Relaxed crystal structures

K2TiBr6 (Fm-3m), relaxed in r2SCAN:
{"group": "Fm-3m", "cell": {"a": 10.428}, "sites": [["K", "8c", 0.25, 0.25, 0.25], ["Ti", "4a", 0, 0, 0], ["Br", "24e", 0.241, 0, 0]]}

K2TaBr6 (I4/mmm), relaxed in r2SCAN:
{"group": "I4/mmm", "cell": {"a": 7.712, "c": 9.868}, "sites": [["K", "4d", 0, 0.5, 0.25], ["Ta", "2a", 0, 0, 0], ["Br", "4e", 0, 0, 0.2555], ["Br", "8h", 0.238, 0.238, 0]]}

K2HfBr6 (P21/c), relaxed in r2SCAN:
{"group": "P2_1/n", "cell": {"a": 7.399, "b": 7.878, "c": 10.471, "beta": 90.82}, "sites": [["K", "4e", 0.9759, 0.5769, 0.2489], ["Hf", "2a", 0, 0, 0], ["Br", "4e", 0.0799, 0.988, 0.2435], ["Br", "4e", 0.2906, 0.182, 0.9593], ["Br", "4e", 0.1827, 0.7193, 0.9624]]}

K2BaBr6 (P4/mmm), relaxed in r2SCAN:
{"group": "P4/mmm", "cell": {"a": 4.325, "c": 16.57}, "sites": [["K", "2g", 0, 0, 0.3066], ["Ba", "1c", 0.5, 0.5, 0], ["Br", "2g", 0, 0, 0.1012], ["Br", "2h", 0.5, 0.5, 0.2474], ["Br", "2h", 0.5, 0.5, 0.4247]]}

K2BaBr6 (P4/mmm), no spin, relaxed in r2SCAN:
{"group": "P4/mmm", "cell": {"a": 4.233, "c": 20.055}, "sites": [["Ba", "1a", 0, 0, 0], ["K", "2g", 0, 0, 0.3459], ["Br", "2h", 0.5, 0.5, 0.0863], ["Br", "2h", 0.5, 0.5, 0.2903], ["Br", "2h", 0.5, 0.5, 0.437]]}
